Relaxed structures from a DFT study of the reaction SiH2Cl2(g) → SiH2Cl* + Cl* (dissociative adsorption; the two halves go to the two atoms of one dimer) at whichever two nearby dimer atoms give the lowest path (bare Si and bare Si) on clean Si(001)-2×1, strained by −1.5% in its plane

They can include metastable forms and reference structures, such as a clean host or a free molecule. Learned potentials proposed many of the starting structures, and made any amorphous part.

A slab (Cl2H34Si113), relaxed in r2SCAN+rVV10 with the first 64 atoms held:
149
Lattice="15.1441 0 0 0 15.1441 0 0 0 27.5" pbc="T T F"
H 1.893 0.771 6
H 5.679 0.771 6
H 9.465 0.771 6
H 13.251 0.771 6
H 1.893 3.015 6
H 5.679 3.015 6
H 9.465 3.015 6
H 13.251 3.015 6
H 1.893 4.557 6
H 5.679 4.557 6
H 9.465 4.557 6
H 13.251 4.557 6
H 1.893 6.801 6
H 5.679 6.801 6
H 9.465 6.801 6
H 13.251 6.801 6
H 1.893 8.343 6
H 5.679 8.343 6
H 9.465 8.343 6
H 13.251 8.343 6
H 1.893 10.587 6
H 5.679 10.587 6
H 9.465 10.587 6
H 13.251 10.587 6
H 1.893 12.129 6
H 5.679 12.129 6
H 9.465 12.129 6
H 13.251 12.129 6
H 1.893 14.373 6
H 5.679 14.373 6
H 9.465 14.373 6
H 13.251 14.373 6
Si 1.893 1.893 6.98
Si 5.679 1.893 6.98
Si 9.465 1.893 6.98
Si 13.251 1.893 6.98
Si 1.893 5.679 6.98
Si 5.679 5.679 6.98
Si 9.465 5.679 6.98
Si 13.251 5.679 6.98
Si 1.893 9.465 6.98
Si 5.679 9.465 6.98
Si 9.465 9.465 6.98
Si 13.251 9.465 6.98
Si 1.893 13.251 6.98
Si 5.679 13.251 6.98
Si 9.465 13.251 6.98
Si 13.251 13.251 6.98
Si 0 1.893 8.354
Si 3.786 1.893 8.354
Si 7.572 1.893 8.354
Si 11.358 1.893 8.354
Si 0 5.679 8.354
Si 3.786 5.679 8.354
Si 7.572 5.679 8.354
Si 11.358 5.679 8.354
Si 0 9.465 8.354
Si 3.786 9.465 8.354
Si 7.572 9.465 8.354
Si 11.358 9.465 8.354
Si 0 13.251 8.354
Si 3.786 13.251 8.354
Si 7.572 13.251 8.354
Si 11.358 13.251 8.354
Si 3.85 0 9.726
Si 7.559 -0.001 9.729
Si 11.423 -0.001 9.726
Si 15.126 0 9.728
Si 3.806 3.786 9.726
Si 7.515 3.787 9.732
Si 11.371 3.786 9.729
Si 15.085 3.785 9.724
Si 3.845 7.571 9.725
Si 7.539 7.571 9.717
Si 11.417 7.571 9.719
Si 15.128 7.572 9.725
Si 3.807 11.359 9.725
Si 7.517 11.358 9.73
Si 11.378 11.361 9.724
Si 15.087 11.36 9.723
Si 1.921 0.001 11.003
Si 1.868 3.787 11.003
Si 9.442 3.788 11.024
Si 1.919 7.572 11.006
Si 9.48 7.566 10.976
Si 1.869 11.359 11.002
Si 9.448 11.358 11.01
Si 9.499 15.138 11.008
Si 5.709 0 11.194
Si 13.279 0 11.199
Si 5.651 3.788 11.197
Si 13.224 3.779 11.188
Si 5.698 7.571 11.196
Si 13.275 7.572 11.185
Si 5.652 11.359 11.193
Si 13.227 11.368 11.186
Si 1.893 1.894 12.348
Si 9.418 5.699 12.344
Si 9.436 9.447 12.317
Si 1.893 9.468 12.349
Si 1.892 13.252 12.348
Si 9.467 1.883 12.359
Si 1.891 5.678 12.353
Si 9.467 13.247 12.365
Si 5.675 1.892 12.613
Si 13.25 1.893 12.62
Si 5.676 5.678 12.621
Si 13.264 5.676 12.597
Si 5.678 9.468 12.609
Si 13.268 9.471 12.593
Si 5.678 13.252 12.614
Si 13.249 13.252 12.621
Si 11.254 5.716 13.835
Si 11.255 9.441 13.824
Si 7.685 9.528 13.85
Si 3.687 1.784 13.893
Si 11.263 1.767 13.908
Si 0.098 2.005 13.892
Si 7.664 1.99 13.894
Si 0.095 5.561 13.895
Si 7.668 5.62 13.893
Si 3.687 5.795 13.897
Si 3.69 9.357 13.889
Si 0.097 9.582 13.891
Si 0.098 13.137 13.894
Si 7.662 13.141 13.902
Si 3.688 13.368 13.892
Si 11.266 13.379 13.917
Si 10.314 3.748 14.623
Si 2.797 3.791 14.638
Si 0.98 7.571 14.629
Si 2.798 11.361 14.632
Si 10.316 11.4 14.636
Si 0.99 15.143 14.634
Si 8.56 15.14 14.649
Si 8.168 7.587 15.078
Si 10.566 7.582 15.087
Si 3.205 0.003 15.392
Si 10.778 0.004 15.417
Si 0.579 3.782 15.396
Si 8.119 3.796 15.354
Si 3.193 7.578 15.388
Si 8.111 11.324 15.357
Si 0.582 11.359 15.395
Cl 11.395 7.587 16.992
H 6.076 8.833 17.069
Si 7.159 7.825 17.185
Cl 6.271 6.051 17.761
H 8.113 8.23 18.244

A slab (Cl2H34Si113), relaxed in r2SCAN+rVV10 with the first 64 atoms held:
149
Lattice="15.1441 0 0 0 15.1441 0 0 0 27.5" pbc="T T F"
H 1.893 0.771 6
H 5.679 0.771 6
H 9.465 0.771 6
H 13.251 0.771 6
H 1.893 3.015 6
H 5.679 3.015 6
H 9.465 3.015 6
H 13.251 3.015 6
H 1.893 4.557 6
H 5.679 4.557 6
H 9.465 4.557 6
H 13.251 4.557 6
H 1.893 6.801 6
H 5.679 6.801 6
H 9.465 6.801 6
H 13.251 6.801 6
H 1.893 8.343 6
H 5.679 8.343 6
H 9.465 8.343 6
H 13.251 8.343 6
H 1.893 10.587 6
H 5.679 10.587 6
H 9.465 10.587 6
H 13.251 10.587 6
H 1.893 12.129 6
H 5.679 12.129 6
H 9.465 12.129 6
H 13.251 12.129 6
H 1.893 14.373 6
H 5.679 14.373 6
H 9.465 14.373 6
H 13.251 14.373 6
Si 1.893 1.893 6.98
Si 5.679 1.893 6.98
Si 9.465 1.893 6.98
Si 13.251 1.893 6.98
Si 1.893 5.679 6.98
Si 5.679 5.679 6.98
Si 9.465 5.679 6.98
Si 13.251 5.679 6.98
Si 1.893 9.465 6.98
Si 5.679 9.465 6.98
Si 9.465 9.465 6.98
Si 13.251 9.465 6.98
Si 1.893 13.251 6.98
Si 5.679 13.251 6.98
Si 9.465 13.251 6.98
Si 13.251 13.251 6.98
Si 0 1.893 8.354
Si 3.786 1.893 8.354
Si 7.572 1.893 8.354
Si 11.358 1.893 8.354
Si 0 5.679 8.354
Si 3.786 5.679 8.354
Si 7.572 5.679 8.354
Si 11.358 5.679 8.354
Si 0 9.465 8.354
Si 3.786 9.465 8.354
Si 7.572 9.465 8.354
Si 11.358 9.465 8.354
Si 0 13.251 8.354
Si 3.786 13.251 8.354
Si 7.572 13.251 8.354
Si 11.358 13.251 8.354
Si 3.85 0 9.725
Si 7.559 0.001 9.729
Si 11.423 0.001 9.726
Si 15.126 0 9.728
Si 3.807 3.785 9.725
Si 7.516 3.786 9.73
Si 11.376 3.783 9.725
Si 15.086 3.784 9.723
Si 3.845 7.573 9.725
Si 7.539 7.573 9.717
Si 11.417 7.573 9.719
Si 15.128 7.572 9.725
Si 3.806 11.358 9.726
Si 7.516 11.357 9.732
Si 11.373 11.358 9.729
Si 15.085 11.359 9.725
Si 9.499 0.003 11.007
Si 1.869 3.785 11
Si 9.447 3.783 11.013
Si 1.919 7.572 11.007
Si 9.479 7.575 10.977
Si 1.868 11.357 11.004
Si 9.443 11.352 11.022
Si 1.921 15.142 11.003
Si 5.709 0.002 11.194
Si 13.279 0 11.198
Si 5.651 3.786 11.194
Si 13.226 3.777 11.186
Si 5.698 7.574 11.196
Si 13.275 7.572 11.185
Si 5.652 11.357 11.197
Si 13.224 11.366 11.188
Si 1.891 1.892 12.345
Si 1.891 5.675 12.348
Si 9.435 5.695 12.319
Si 9.419 9.443 12.343
Si 1.894 13.25 12.35
Si 9.466 1.892 12.368
Si 1.892 9.466 12.354
Si 9.469 13.256 12.356
Si 5.676 1.893 12.615
Si 13.249 1.893 12.62
Si 5.677 5.677 12.611
Si 13.268 5.674 12.593
Si 5.677 9.468 12.62
Si 13.264 9.468 12.597
Si 5.676 13.253 12.613
Si 13.25 13.252 12.62
Si 11.256 5.707 13.824
Si 11.253 9.431 13.835
Si 3.685 1.782 13.889
Si 11.266 1.769 13.917
Si 0.098 2.004 13.891
Si 7.659 2.004 13.906
Si 0.097 5.559 13.891
Si 7.684 5.618 13.853
Si 3.688 5.792 13.89
Si 3.689 9.354 13.897
Si 7.669 9.527 13.892
Si 0.095 9.581 13.894
Si 0.098 13.136 13.894
Si 7.667 13.156 13.89
Si 3.689 13.365 13.895
Si 11.264 13.381 13.906
Si 8.561 0.008 14.649
Si 10.317 3.748 14.635
Si 2.795 3.789 14.632
Si 0.979 7.57 14.628
Si 2.799 11.359 14.639
Si 10.313 11.4 14.62
Si 0.99 15.142 14.633
Si 8.166 7.562 15.08
Si 10.566 7.565 15.088
Si 3.205 0.003 15.392
Si 10.779 -0.001 15.416
Si 0.58 3.782 15.394
Si 8.114 3.822 15.359
Si 3.191 7.571 15.387
Si 0.581 11.359 15.397
Si 8.12 11.351 15.354
Cl 11.395 7.558 16.993
H 6.127 6.288 17.114
Si 7.152 7.358 17.189
Cl 6.162 9.106 17.672
H 8.113 7.058 18.276
